Relaxed structures from a DFT study of trimethyl(pyrrolidino)silane adsorbed on amorphous SiO2 with 4.1 OH per nm²

They can include metastable forms and reference structures, such as a clean host or a free molecule. Learned potentials proposed many of the starting structures, and made any amorphous part.

A slab (C7H29NO60Si30), relaxed in r2SCAN+rVV10 with the first 34 atoms held:
127
Lattice="12.0481 0 0 -0.1842 12.0409 0 0 0 35" pbc="T T F"
H 6.495 8.504 5
H 1.397 2.37 5.221
H 5.891 4.253 5.189
H 11.44 11.547 5.236
O 0.269 11.591 5.618
O 0.771 2.226 5.933
O 8.161 3.645 6.092
H 10.633 4.226 6.212
Si 6.606 3.958 6.436
Si 6.571 8.685 6.449
Si 0.771 0.764 6.654
O 7.192 10.182 6.744
H 2.94 4.14 6.884
Si 9.444 3.98 7.027
O 5.941 2.668 7.147
O 7.549 7.546 7.092
O 5.076 8.57 7.086
O 2.237 0.405 7.21
O 6.488 5.182 7.481
O 9.145 0.083 7.704
O 11.695 0.874 7.784
O 9.067 5.368 7.81
O 3.884 10.753 7.875
O 9.703 2.679 7.951
Si 7.654 6.183 7.968
Si 7.948 10.878 8
Si 3.326 0.06 8.346
Si 10.2 1.178 8.301
Si 4.285 9.267 8.312
O 8.806 9.659 8.647
O 2.967 8.441 8.835
O 6.863 11.426 9.101
O 5.329 9.28 9.562
O 2.308 11.819 9.685
Si 3.02 4.297 8.329
O 3.038 5.893 8.452
O 4.474 1.161 8.661
Si 5.369 2.512 8.668
O 4.382 3.738 8.993
O 1.802 3.607 9.153
O 7.316 6.421 9.533
Si 2.858 7.017 9.566
O 6.538 2.621 9.799
O 10.357 1.101 9.903
Si 9.191 9.464 10.212
O 1.408 6.778 10.25
O 10.68 9.994 10.469
O 11.732 3.275 10.566
O 4.135 7.031 10.58
Si 1.299 3.322 10.667
O 8.998 7.953 10.712
Si 7.108 11.492 10.705
O 9.048 3.176 10.801
Si 10.457 2.358 10.93
Si 4.97 8.398 10.912
O 7.98 0.859 11.02
Si 7.611 2.429 11.005
Si 7.662 7.065 10.97
Si 2.003 0.289 11.134
O 8.17 10.351 11.106
O 1.96 1.925 11.214
O 0.32 11.806 11.356
O 6.41 7.98 11.503
O 1.695 4.583 11.643
Si 1.159 6.135 11.723
O 5.869 11.348 11.736
Si 11.43 10.572 11.774
O 3.986 9.266 11.853
O 7.954 6.009 12.147
O 11.708 6.191 12.311
O 0.267 9.335 12.31
O 2.747 11.627 12.269
O 10.741 1.808 12.42
O 7.093 2.74 12.505
O 1.975 7.181 12.687
O 10.351 11.189 12.843
Si 3.365 10.28 12.95
Si 1.166 8.457 13.337
Si 10.277 0.656 13.447
H 7.943 10.285 13.38
Si 5.945 11.286 13.389
H 3.401 3.606 13.517
H 1.071 2.842 13.75
Si 8.333 6.345 13.711
O 9.722 7.196 13.705
O 8.727 0.936 13.771
Si 7.372 1.856 13.867
Si 11.214 6.559 13.864
O 2.281 9.496 13.875
O 7.108 10.251 13.862
O 4.552 10.704 13.943
O 6.215 0.733 13.986
H 6.975 8.072 14.193
H 2.253 5.503 14.421
O 7.144 7.155 14.442
O 0.149 7.791 14.398
H 1.983 1.503 14.458
C 1.764 2.567 14.549
C 3.011 3.445 14.522
O 8.619 4.967 14.526
O 11.189 0.801 14.785
H 9.589 4.897 14.764
O 11.24 5.307 14.824
H 7.739 3.67 15.041
H 3.806 2.992 15.12
O 7.317 2.788 15.161
C 2.546 4.757 15.159
H 11.255 0.019 15.337
H 0.428 4.822 15.446
H 3.309 5.204 15.797
C 1.139 2.919 15.885
H 0.079 2.687 15.951
N 1.315 4.409 15.97
H 1.675 2.44 16.709
H 0.619 7.337 16.805
H 2.367 7.241 17.022
C 1.407 6.947 17.451
H 10.856 4.925 17.641
Si 1.254 5.111 17.649
H 3.638 4.568 18.126
C 11.649 4.604 18.321
H 1.322 7.432 18.427
H 11.57 3.524 18.452
C 2.675 4.391 18.61
H 2.572 3.317 18.772
H 11.47 5.07 19.293
H 2.719 4.864 19.595

A slab (C7H29NO60Si30), relaxed in r2SCAN+rVV10 with the first 34 atoms held:
127
Lattice="12.0481 0 0 -0.1842 12.0409 0 0 0 35" pbc="T T F"
H 6.495 8.504 5
H 1.397 2.37 5.221
H 5.891 4.253 5.189
H 11.44 11.547 5.236
O 0.269 11.591 5.618
O 0.771 2.226 5.933
O 8.161 3.645 6.092
H 10.633 4.226 6.212
Si 6.606 3.958 6.436
Si 6.571 8.685 6.449
Si 0.771 0.764 6.654
O 7.192 10.182 6.744
H 2.94 4.14 6.884
Si 9.444 3.98 7.027
O 5.941 2.668 7.147
O 7.549 7.546 7.092
O 5.076 8.57 7.086
O 2.237 0.405 7.21
O 6.488 5.182 7.481
O 9.145 0.083 7.704
O 11.695 0.874 7.784
O 9.067 5.368 7.81
O 3.884 10.753 7.875
O 9.703 2.679 7.951
Si 7.654 6.183 7.968
Si 7.948 10.878 8
Si 3.326 0.06 8.346
Si 10.2 1.178 8.301
Si 4.285 9.267 8.312
O 8.806 9.659 8.647
O 2.967 8.441 8.835
O 6.863 11.426 9.101
O 5.329 9.28 9.562
O 2.308 11.819 9.685
Si 3.017 4.293 8.329
O 3.033 5.89 8.448
O 4.473 1.161 8.66
Si 5.367 2.512 8.668
O 4.382 3.739 8.992
O 1.803 3.598 9.154
O 7.318 6.42 9.535
Si 2.858 7.016 9.561
O 6.534 2.619 9.802
O 10.346 1.093 9.903
O 1.408 6.776 10.245
Si 9.196 9.468 10.213
O 10.684 9.99 10.487
O 11.726 3.267 10.559
O 4.136 7.026 10.574
Si 1.292 3.311 10.666
O 8.999 7.956 10.714
Si 7.106 11.487 10.706
O 9.041 3.174 10.793
Si 10.449 2.352 10.927
Si 4.963 8.398 10.91
O 7.961 0.859 11.043
Si 7.604 2.432 11.011
Si 7.657 7.074 10.967
Si 2.006 0.281 11.14
O 8.176 10.356 11.103
O 1.949 1.918 11.22
O 0.329 11.786 11.367
O 6.406 7.986 11.498
O 1.685 4.577 11.639
Si 1.167 6.131 11.717
O 5.863 11.32 11.729
O 3.972 9.257 11.848
Si 11.422 10.572 11.8
O 7.948 6.029 12.157
O 11.706 6.176 12.302
O 2.759 11.622 12.27
O 10.724 1.809 12.416
O 0.23 9.321 12.357
O 7.096 2.76 12.512
O 1.968 7.182 12.68
O 10.346 11.212 12.853
Si 3.366 10.272 12.954
Si 1.167 8.449 13.355
Si 5.948 11.273 13.381
Si 10.277 0.667 13.473
H 3.014 3.449 13.461
H 7.996 10.364 13.478
Si 8.29 6.395 13.718
O 9.726 7.164 13.738
O 8.732 0.978 13.814
Si 11.221 6.563 13.835
Si 7.355 1.864 13.869
O 2.283 9.488 13.878
O 7.12 10.254 13.867
O 4.563 10.679 13.94
O 6.211 0.727 13.955
H 0.877 2.832 14.226
H 7.008 8.201 14.173
O 7.135 7.272 14.411
O 0.168 7.739 14.415
H 3.588 2.174 14.533
C 3.036 3.114 14.498
O 8.48 5.021 14.575
H 2.304 5.763 14.735
O 11.19 0.712 14.805
H 9.418 4.878 14.82
O 11.212 5.261 14.775
H 4.491 4.71 14.903
C 1.603 2.963 15.033
H 7.598 3.692 15.062
O 7.256 2.78 15.175
H 0.064 4.845 15.177
C 3.65 4.202 15.377
H 10.997 1.387 15.461
C 2.465 5.127 15.612
H 1.515 2.091 15.687
N 1.295 4.221 15.795
H 4.001 3.784 16.324
H 2.585 5.787 16.474
H 10.648 3.096 16.652
H 11.699 1.789 17.282
C 11.367 2.819 17.43
H 11.443 6.079 17.445
Si 0.755 4.016 17.473
C 0.184 5.678 18.084
H 0.99 6.413 18.119
H 2.506 2.39 18.174
H 10.826 2.841 18.379
C 2.119 3.34 18.551
H 2.957 4.036 18.624
H 11.832 5.586 19.096
H 1.749 3.165 19.565

A slab (C7H29NO60Si30), relaxed in r2SCAN+rVV10 with the first 34 atoms held:
127
Lattice="12.0481 0 0 -0.1842 12.0409 0 0 0 35" pbc="T T F"
H 6.495 8.504 5
H 1.397 2.37 5.221
H 5.891 4.253 5.189
H 11.44 11.547 5.236
O 0.269 11.591 5.618
O 0.771 2.226 5.933
O 8.161 3.645 6.092
H 10.633 4.226 6.212
Si 6.606 3.958 6.436
Si 6.571 8.685 6.449
Si 0.771 0.764 6.654
O 7.192 10.182 6.744
H 2.94 4.14 6.884
Si 9.444 3.98 7.027
O 5.941 2.668 7.147
O 7.549 7.546 7.092
O 5.076 8.57 7.086
O 2.237 0.405 7.21
O 6.488 5.182 7.481
O 9.145 0.083 7.704
O 11.695 0.874 7.784
O 9.067 5.368 7.81
O 3.884 10.753 7.875
O 9.703 2.679 7.951
Si 7.654 6.183 7.968
Si 7.948 10.878 8
Si 3.326 0.06 8.346
Si 10.2 1.178 8.301
Si 4.285 9.267 8.312
O 8.806 9.659 8.647
O 2.967 8.441 8.835
O 6.863 11.426 9.101
O 5.329 9.28 9.562
O 2.308 11.819 9.685
Si 3.012 4.295 8.331
O 3.012 5.891 8.464
O 4.472 1.163 8.661
Si 5.366 2.515 8.669
O 4.381 3.744 8.989
O 1.801 3.599 9.159
O 7.32 6.419 9.536
Si 2.849 7.021 9.575
O 6.534 2.627 9.804
O 10.356 1.097 9.902
Si 9.2 9.468 10.21
O 1.406 6.789 10.282
O 10.693 9.986 10.464
O 11.736 3.271 10.581
O 4.132 7.032 10.581
Si 1.305 3.317 10.678
O 9.002 7.957 10.714
Si 7.114 11.49 10.705
O 9.051 3.177 10.79
Si 10.457 2.353 10.931
Si 4.965 8.401 10.912
O 7.972 0.863 11.024
Si 7.613 2.435 11.005
Si 7.659 7.077 10.967
Si 2.013 0.292 11.137
O 8.185 10.36 11.101
O 1.968 1.924 11.219
O 0.33 11.805 11.354
O 6.409 7.99 11.496
O 1.705 4.581 11.649
O 5.877 11.332 11.737
Si 1.179 6.127 11.752
Si 11.442 10.57 11.768
O 3.979 9.267 11.85
O 7.948 6.035 12.163
O 0.286 9.33 12.293
O 2.763 11.633 12.268
O 10.721 1.797 12.419
O 11.728 6.153 12.37
O 7.118 2.752 12.513
O 1.98 7.184 12.713
O 10.362 11.181 12.832
Si 3.378 10.29 12.951
Si 1.184 8.478 13.338
Si 5.959 11.284 13.389
Si 10.287 0.633 13.456
H 8.006 10.377 13.505
Si 8.293 6.424 13.717
O 9.725 7.202 13.719
O 8.736 0.923 13.787
Si 7.387 1.851 13.866
Si 11.221 6.618 13.874
O 2.294 9.511 13.882
O 7.124 10.255 13.875
O 4.572 10.691 13.943
O 6.223 0.736 13.971
H 0.775 2.984 14.067
H 7.02 8.237 14.166
H 2.525 3.142 14.251
O 7.14 7.306 14.404
O 0.153 7.828 14.404
H 1.737 1.602 14.594
O 8.498 5.06 14.588
C 1.63 2.685 14.68
O 11.195 0.65 14.791
H 2.15 5.976 14.838
H 9.418 4.965 14.906
O 11.223 5.393 14.915
H 7.663 3.693 15.039
O 7.349 2.773 15.169
H 11.097 1.385 15.401
H 0.026 5.207 15.538
H 3.284 5.122 15.872
C 2.368 5.721 15.876
H 2.757 7.858 16.171
N 1.213 4.957 16.446
Si 1.417 3.195 16.455
H 11 2.887 16.762
C 2.529 6.968 16.758
H 0.449 7.554 16.891
H 3.837 3.049 17.035
H 11.904 1.441 17.285
C 11.91 2.533 17.258
H 2.963 1.605 17.514
C 2.9 2.695 17.469
H 3.351 6.82 17.462
C 1.204 7.069 17.512
C 0.833 5.609 17.725
H 11.817 5.456 17.913
H 11.846 2.869 18.296
H 1.287 7.619 18.449
H 2.842 3.062 18.496
H 1.396 5.191 18.571

A slab (C7H29NO60Si30), relaxed in r2SCAN+rVV10 with the first 34 atoms held:
127
Lattice="12.0481 0 0 -0.1842 12.0409 0 0 0 35" pbc="T T F"
H 6.495 8.504 5
H 1.397 2.37 5.221
H 5.891 4.253 5.189
H 11.44 11.547 5.236
O 0.269 11.591 5.618
O 0.771 2.226 5.933
O 8.161 3.645 6.092
H 10.633 4.226 6.212
Si 6.606 3.958 6.436
Si 6.571 8.685 6.449
Si 0.771 0.764 6.654
O 7.192 10.182 6.744
H 2.94 4.14 6.884
Si 9.444 3.98 7.027
O 5.941 2.668 7.147
O 7.549 7.546 7.092
O 5.076 8.57 7.086
O 2.237 0.405 7.21
O 6.488 5.182 7.481
O 9.145 0.083 7.704
O 11.695 0.874 7.784
O 9.067 5.368 7.81
O 3.884 10.753 7.875
O 9.703 2.679 7.951
Si 7.654 6.183 7.968
Si 7.948 10.878 8
Si 3.326 0.06 8.346
Si 10.2 1.178 8.301
Si 4.285 9.267 8.312
O 8.806 9.659 8.647
O 2.967 8.441 8.835
O 6.863 11.426 9.101
O 5.329 9.28 9.562
O 2.308 11.819 9.685
Si 3.019 4.296 8.329
O 3.037 5.892 8.453
O 4.474 1.161 8.661
Si 5.369 2.512 8.668
O 4.382 3.738 8.993
O 1.803 3.606 9.153
O 7.315 6.421 9.533
Si 2.858 7.018 9.566
O 6.538 2.621 9.799
O 10.357 1.1 9.903
Si 9.191 9.463 10.212
O 1.409 6.78 10.253
O 10.681 9.992 10.469
O 11.732 3.274 10.566
O 4.135 7.031 10.58
Si 1.299 3.321 10.668
O 8.998 7.953 10.712
Si 7.109 11.492 10.705
O 9.048 3.175 10.801
Si 10.457 2.357 10.93
Si 4.969 8.398 10.912
O 7.98 0.859 11.019
Si 7.611 2.429 11.005
Si 7.661 7.065 10.97
Si 2.003 0.289 11.134
O 8.171 10.351 11.106
O 1.959 1.925 11.215
O 0.319 11.805 11.355
O 6.41 7.982 11.502
O 1.694 4.583 11.643
Si 1.159 6.134 11.725
O 5.869 11.348 11.736
Si 11.431 10.57 11.774
O 3.985 9.266 11.853
O 7.952 6.01 12.148
O 11.707 6.193 12.31
O 0.268 9.334 12.309
O 2.746 11.626 12.269
O 10.741 1.807 12.42
O 7.094 2.739 12.506
O 1.975 7.179 12.691
O 10.352 11.187 12.843
Si 3.365 10.28 12.951
Si 1.167 8.455 13.338
Si 10.278 0.654 13.446
H 7.944 10.286 13.381
Si 5.945 11.286 13.389
H 3.384 3.658 13.542
Si 8.329 6.351 13.711
O 9.72 7.2 13.703
O 8.728 0.933 13.771
H 1.061 2.875 13.76
Si 7.374 1.855 13.868
Si 11.21 6.561 13.862
O 2.281 9.495 13.877
O 7.108 10.249 13.861
O 4.551 10.704 13.943
O 6.216 0.733 13.987
H 6.976 8.084 14.19
O 7.142 7.166 14.439
O 0.147 7.791 14.398
H 1.978 1.531 14.453
C 2.998 3.477 14.544
O 8.611 4.975 14.532
H 2.252 5.541 14.486
C 1.753 2.592 14.557
O 11.191 0.798 14.784
H 9.582 4.903 14.766
O 11.232 5.308 14.821
H 7.738 3.672 15.039
H 3.796 3.014 15.131
O 7.321 2.787 15.161
C 2.531 4.775 15.209
H 11.265 0.014 15.33
H 0.408 4.825 15.456
C 1.124 2.925 15.896
H 3.289 5.2 15.868
H 0.066 2.683 15.959
N 1.288 4.414 15.995
H 1.664 2.441 16.716
H 0.602 7.341 16.81
H 2.339 7.231 17.105
C 1.358 6.943 17.49
H 10.784 4.943 17.59
Si 1.181 5.108 17.675
H 3.543 4.527 18.219
C 11.552 4.614 18.294
H 11.46 3.534 18.418
H 1.232 7.427 18.462
C 2.565 4.369 18.678
H 2.437 3.299 18.843
H 11.347 5.077 19.262
H 2.59 4.848 19.661

A slab (C7H29NO60Si30), relaxed in r2SCAN+rVV10 with the first 34 atoms held:
127
Lattice="12.0481 0 0 -0.1842 12.0409 0 0 0 35" pbc="T T F"
H 6.495 8.504 5
H 1.397 2.37 5.221
H 5.891 4.253 5.189
H 11.44 11.547 5.236
O 0.269 11.591 5.618
O 0.771 2.226 5.933
O 8.161 3.645 6.092
H 10.633 4.226 6.212
Si 6.606 3.958 6.436
Si 6.571 8.685 6.449
Si 0.771 0.764 6.654
O 7.192 10.182 6.744
H 2.94 4.14 6.884
Si 9.444 3.98 7.027
O 5.941 2.668 7.147
O 7.549 7.546 7.092
O 5.076 8.57 7.086
O 2.237 0.405 7.21
O 6.488 5.182 7.481
O 9.145 0.083 7.704
O 11.695 0.874 7.784
O 9.067 5.368 7.81
O 3.884 10.753 7.875
O 9.703 2.679 7.951
Si 7.654 6.183 7.968
Si 7.948 10.878 8
Si 3.326 0.06 8.346
Si 10.2 1.178 8.301
Si 4.285 9.267 8.312
O 8.806 9.659 8.647
O 2.967 8.441 8.835
O 6.863 11.426 9.101
O 5.329 9.28 9.562
O 2.308 11.819 9.685
Si 3.016 4.297 8.331
O 3.006 5.894 8.461
O 4.47 1.166 8.661
Si 5.368 2.516 8.672
O 4.387 3.75 8.987
O 1.81 3.599 9.162
O 7.32 6.416 9.536
Si 2.848 7.021 9.575
O 6.524 2.623 9.821
O 10.353 1.094 9.901
Si 9.197 9.469 10.214
O 1.408 6.786 10.29
O 11.729 3.275 10.546
O 10.684 9.992 10.489
O 4.135 7.028 10.576
Si 1.295 3.313 10.673
O 9.001 7.955 10.712
Si 7.113 11.492 10.704
O 9.044 3.182 10.773
Si 10.452 2.362 10.913
Si 4.965 8.397 10.908
O 7.979 0.86 11.024
Si 7.615 2.431 11.013
Si 7.656 7.077 10.965
Si 2.01 0.288 11.137
O 8.181 10.358 11.104
O 1.958 1.922 11.222
O 0.327 11.805 11.352
O 6.41 7.997 11.488
O 1.672 4.573 11.658
O 5.874 11.337 11.733
Si 1.172 6.126 11.76
Si 11.443 10.575 11.788
O 3.977 9.254 11.853
O 7.934 6.045 12.17
O 0.282 9.33 12.31
O 2.756 11.611 12.257
O 10.726 1.824 12.402
O 11.71 6.165 12.371
O 7.159 2.734 12.537
O 1.969 7.178 12.725
H 4.091 4.216 12.77
O 10.397 11.198 12.883
Si 3.379 10.279 12.951
H 4.426 5.867 13.297
H 5.665 4.611 13.448
Si 1.184 8.472 13.352
Si 5.97 11.276 13.383
Si 10.337 0.681 13.467
C 4.595 4.813 13.535
H 8.021 10.393 13.503
Si 8.23 6.471 13.726
O 9.683 7.223 13.73
O 8.777 0.894 13.806
Si 11.18 6.658 13.849
Si 7.43 1.831 13.889
O 2.297 9.504 13.889
O 7.136 10.239 13.853
O 4.58 10.687 13.933
O 6.267 0.714 13.985
H 3.734 1.312 13.955
H 7.014 8.338 14.129
H 2.304 2.295 14.279
O 7.092 7.4 14.364
O 0.131 7.828 14.408
H 1.63 4.532 14.486
O 8.369 5.127 14.635
O 11.305 0.935 14.737
C 3.151 1.786 14.754
O 11.095 5.414 14.895
H 9.274 4.979 14.958
H 7.625 3.693 15.053
O 7.418 2.746 15.193
Si 3.963 4.401 15.243
H 11.925 5.034 15.213
C 2.166 4.989 15.326
H 2.076 6.074 15.252
H 2.222 11.833 15.317
H 11.402 0.255 15.405
N 3.977 2.709 15.533
C 2.691 0.744 15.77
H 4.675 0.031 16.208
H 1.829 1.131 16.325
H 1.712 4.658 16.266
H 5.067 6.316 16.335
H 5.979 4.835 16.606
C 4.971 5.251 16.558
C 3.906 0.637 16.69
C 4.378 2.089 16.804
H 5.46 2.155 16.953
H 4.521 5.15 17.549
H 3.681 0.196 17.661
H 3.893 2.576 17.663

A slab (C7H29NO60Si30), relaxed in r2SCAN+rVV10 with the first 34 atoms held:
127
Lattice="12.0481 0 0 -0.1842 12.0409 0 0 0 35" pbc="T T F"
H 6.495 8.504 5
H 1.397 2.37 5.221
H 5.891 4.253 5.189
H 11.44 11.547 5.236
O 0.269 11.591 5.618
O 0.771 2.226 5.933
O 8.161 3.645 6.092
H 10.633 4.226 6.212
Si 6.606 3.958 6.436
Si 6.571 8.685 6.449
Si 0.771 0.764 6.654
O 7.192 10.182 6.744
H 2.94 4.14 6.884
Si 9.444 3.98 7.027
O 5.941 2.668 7.147
O 7.549 7.546 7.092
O 5.076 8.57 7.086
O 2.237 0.405 7.21
O 6.488 5.182 7.481
O 9.145 0.083 7.704
O 11.695 0.874 7.784
O 9.067 5.368 7.81
O 3.884 10.753 7.875
O 9.703 2.679 7.951
Si 7.654 6.183 7.968
Si 7.948 10.878 8
Si 3.326 0.06 8.346
Si 10.2 1.178 8.301
Si 4.285 9.267 8.312
O 8.806 9.659 8.647
O 2.967 8.441 8.835
O 6.863 11.426 9.101
O 5.329 9.28 9.562
O 2.308 11.819 9.685
Si 3.024 4.298 8.327
O 3.052 5.895 8.439
O 4.472 1.161 8.66
Si 5.368 2.51 8.667
O 4.385 3.739 8.992
O 1.807 3.615 9.156
O 7.321 6.421 9.535
Si 2.861 7.013 9.556
O 6.535 2.615 9.801
O 10.351 1.099 9.903
O 1.405 6.761 10.226
Si 9.191 9.474 10.217
O 11.729 3.278 10.547
O 10.671 10.016 10.5
O 4.132 7.028 10.577
Si 1.296 3.323 10.666
O 9.001 7.96 10.715
Si 7.103 11.492 10.706
O 9.039 3.181 10.78
Si 10.45 2.368 10.916
Si 4.965 8.397 10.911
O 7.967 0.86 11.043
Si 7.606 2.433 11.008
Si 7.661 7.075 10.968
Si 2.007 0.289 11.137
O 8.165 10.354 11.105
O 1.952 1.925 11.211
O 0.329 11.802 11.384
O 6.407 7.984 11.498
O 1.684 4.583 11.648
Si 1.158 6.137 11.706
O 5.859 11.332 11.729
O 3.976 9.262 11.847
Si 11.404 10.599 11.815
O 7.955 6.029 12.156
O 11.7 6.184 12.295
O 2.761 11.63 12.267
O 10.722 1.838 12.41
O 0.199 9.344 12.382
O 7.1 2.766 12.507
O 1.954 7.208 12.651
Si 3.367 10.278 12.949
O 10.342 11.256 12.874
Si 1.158 8.461 13.349
Si 5.944 11.285 13.381
Si 10.268 0.722 13.487
H 7.998 10.39 13.5
Si 8.301 6.386 13.718
O 9.732 7.166 13.735
O 8.722 0.994 13.831
Si 11.226 6.561 13.835
Si 7.344 1.879 13.875
O 2.275 9.501 13.87
O 7.116 10.268 13.871
O 4.56 10.687 13.94
O 6.2 0.741 13.952
H 2.948 5.374 13.984
H 1.274 2.571 14.079
H 2.949 2.02 14.193
H 7.008 8.179 14.176
O 7.144 7.253 14.42
O 0.175 7.738 14.416
H 4.424 4.686 14.649
O 8.503 5.008 14.566
H 0.007 0.96 14.802
C 2.079 2.327 14.779
H 9.443 4.863 14.806
O 11.228 5.262 14.77
O 11.098 0.901 14.864
C 3.441 5.087 14.912
H 7.593 3.699 15.072
O 7.203 2.805 15.169
H 1.795 1.47 15.399
H 0.016 4.94 15.378
H 3.61 5.995 15.495
Si 2.502 3.795 15.857
H 11.477 2.994 16.35
N 0.951 4.482 16.414
H 0.66 6.553 16.773
H 4.464 2.834 16.968
C 0.033 3.514 17.095
C 3.51 3.235 17.323
C 1.074 5.689 17.3
H 10.487 4.908 17.493
H 2.119 5.913 17.527
H 0.598 2.764 17.662
H 3.018 2.451 17.902
H 3.742 4.061 18
C 11.268 4.379 18.046
C 0.268 5.364 18.556
H 10.794 3.797 18.836
H 11.891 6.256 19.015
H 0.906 4.873 19.296

A slab (C7H29NO60Si30), relaxed in r2SCAN+rVV10 with the first 34 atoms held:
127
Lattice="12.0481 0 0 -0.1842 12.0409 0 0 0 35" pbc="T T F"
H 6.495 8.504 5
H 1.397 2.37 5.221
H 5.891 4.253 5.189
H 11.44 11.547 5.236
O 0.269 11.591 5.618
O 0.771 2.226 5.933
O 8.161 3.645 6.092
H 10.633 4.226 6.212
Si 6.606 3.958 6.436
Si 6.571 8.685 6.449
Si 0.771 0.764 6.654
O 7.192 10.182 6.744
H 2.94 4.14 6.884
Si 9.444 3.98 7.027
O 5.941 2.668 7.147
O 7.549 7.546 7.092
O 5.076 8.57 7.086
O 2.237 0.405 7.21
O 6.488 5.182 7.481
O 9.145 0.083 7.704
O 11.695 0.874 7.784
O 9.067 5.368 7.81
O 3.884 10.753 7.875
O 9.703 2.679 7.951
Si 7.654 6.183 7.968
Si 7.948 10.878 8
Si 3.326 0.06 8.346
Si 10.2 1.178 8.301
Si 4.285 9.267 8.312
O 8.806 9.659 8.647
O 2.967 8.441 8.835
O 6.863 11.426 9.101
O 5.329 9.28 9.562
O 2.308 11.819 9.685
Si 3.025 4.297 8.326
O 3.055 5.895 8.435
O 4.473 1.16 8.66
Si 5.368 2.51 8.667
O 4.385 3.738 8.993
O 1.807 3.615 9.154
O 7.321 6.421 9.535
Si 2.862 7.012 9.553
O 6.534 2.614 9.801
O 10.35 1.099 9.903
O 1.406 6.756 10.221
Si 9.19 9.473 10.217
O 11.729 3.278 10.547
O 10.67 10.013 10.505
O 4.133 7.026 10.574
Si 1.297 3.32 10.665
O 9.001 7.959 10.715
Si 7.102 11.491 10.707
O 9.037 3.181 10.78
Si 10.45 2.368 10.915
Si 4.964 8.396 10.91
O 7.965 0.859 11.044
Si 7.605 2.432 11.008
Si 7.661 7.075 10.968
Si 2.005 0.284 11.138
O 8.165 10.353 11.105
O 1.95 1.92 11.207
O 0.328 11.794 11.387
O 6.406 7.983 11.498
O 1.689 4.579 11.646
Si 1.162 6.131 11.701
O 5.857 11.329 11.728
O 3.973 9.258 11.846
Si 11.4 10.596 11.823
O 7.955 6.03 12.158
O 11.704 6.177 12.289
O 2.759 11.625 12.268
O 10.719 1.838 12.409
O 0.186 9.339 12.398
O 7.098 2.765 12.508
O 1.954 7.209 12.643
Si 3.365 10.273 12.949
O 10.337 11.257 12.877
Si 1.155 8.454 13.353
Si 5.942 11.282 13.381
Si 10.265 0.725 13.49
H 8.001 10.402 13.514
Si 8.302 6.387 13.72
O 9.74 7.153 13.739
O 8.719 0.994 13.834
Si 11.232 6.543 13.831
O 6.196 0.739 13.949
Si 7.339 1.878 13.875
O 2.273 9.494 13.871
O 7.116 10.269 13.873
O 4.559 10.681 13.939
H 2.876 2.168 13.992
H 1.181 2.666 14.027
H 2.856 5.658 14.21
H 7.017 8.19 14.174
O 7.152 7.264 14.419
O 0.186 7.71 14.422
H 4.322 4.725 14.493
O 8.491 5.009 14.57
C 2.038 2.401 14.653
O 11.224 5.228 14.749
H 0.007 0.992 14.786
H 9.43 4.848 14.799
O 11.101 0.906 14.863
C 3.436 5.145 14.977
H 7.577 3.7 15.073
H 1.824 1.489 15.222
O 7.195 2.802 15.169
H -0.016 4.919 15.375
H 3.786 5.896 15.689
Si 2.498 3.785 15.823
N 0.964 4.465 16.439
H 11.73 2.775 16.563
H 1.427 6.514 16.733
H 4.47 2.726 16.806
C 3.526 3.095 17.218
C 0.107 3.536 17.219
H 10.181 4.442 17.265
C 1.085 5.656 17.313
H 11.156 6.537 17.279
H 3.043 2.26 17.729
C 11.092 4.437 17.863
C 11.728 5.845 17.897
H 0.698 3.034 17.995
H 3.777 3.853 17.963
H 1.811 5.471 18.116
H 10.826 4.075 18.856
H 11.773 6.262 18.903
